Relaxed crystal structures

KSH (P21/m), relaxed in r2SCAN:
{"group": "P2_1/m", "cell": {"a": 4.354, "b": 4.93, "c": 6.589, "beta": 100.9}, "sites": [["K", "2e", 0.2354, 0.25, 0.2621], ["H", "2e", 0.529, 0.25, 0.8948], ["S", "2e", 0.2575, 0.25, 0.7578]]}

CsSH (I4/m), relaxed in r2SCAN:
{"group": "I4/m", "cell": {"a": 8.291, "c": 9.174}, "sites": [["Cs", "4e", 0, 0, 0.268], ["Cs", "4d", 0, 0.5, 0.25], ["S", "8h", 0.2493, 0.2405, 0], ["H", "8h", 0.0861, 0.2401, 0]]}

CsSH (P4mm), relaxed in r2SCAN:
{"group": "P4mm", "cell": {"a": 4.511, "c": 3.949}, "sites": [["Cs", "1a", 0, 0, 0], ["S", "1b", 0.5, 0.5, 0.4841], ["H", "1b", 0.5, 0.5, 0.8245]]}

RbSH (P21/m), relaxed in r2SCAN:
{"group": "P2_1/m", "cell": {"a": 4.605, "b": 5.125, "c": 6.902, "beta": 101.68}, "sites": [["Rb", "2e", 0.2303, 0.25, 0.2616], ["H", "2e", 0.5174, 0.25, 0.8984], ["S", "2e", 0.2654, 0.25, 0.7603]]}

CsSH (Pmc21), relaxed in r2SCAN:
{"group": "Pmc2_1", "cell": {"a": 4.58, "b": 5.891, "c": 5.855}, "sites": [["Cs", "2b", 0.5, 0.7628, 0.005], ["S", "2a", 0, 0.255, -0.0018], ["H", "2a", 0, 0.4165, 0.1624]]}

CsSeH (I4/m), relaxed in r2SCAN:
{"group": "I4/m", "cell": {"a": 8.553, "c": 9.496}, "sites": [["Cs", "4e", 0, 0, 0.2576], ["Cs", "4d", 0, 0.5, 0.25], ["Se", "8h", 0.2552, 0.2484, 0], ["H", "8h", 0.0821, 0.247, 0]]}

CsSH (Pnma), relaxed in r2SCAN:
{"group": "Pnma", "cell": {"a": 5.862, "b": 9.187, "c": 5.873}, "sites": [["Cs", "4b", 0, 0, 0.5], ["S", "4c", -0.0075, 0.25, 0.001], ["H", "4c", 0.1574, 0.25, 0.162]]}

CsSH (I4/m), relaxed in r2SCANh:
{"group": "I4/m", "cell": {"a": 8.288, "c": 9.163}, "sites": [["Cs", "4e", 0, 0, 0.2678], ["Cs", "4d", 0, 0.5, 0.25], ["S", "8h", 0.2498, 0.2412, 0], ["H", "8h", 0.087, 0.241, 0]]}

KSH (P21/m), relaxed in r2SCANh:
{"group": "P2_1/m", "cell": {"a": 4.348, "b": 4.931, "c": 6.585, "beta": 100.78}, "sites": [["K", "2e", 0.235, 0.25, 0.2622], ["H", "2e", 0.5292, 0.25, 0.894], ["S", "2e", 0.2578, 0.25, 0.7579]]}
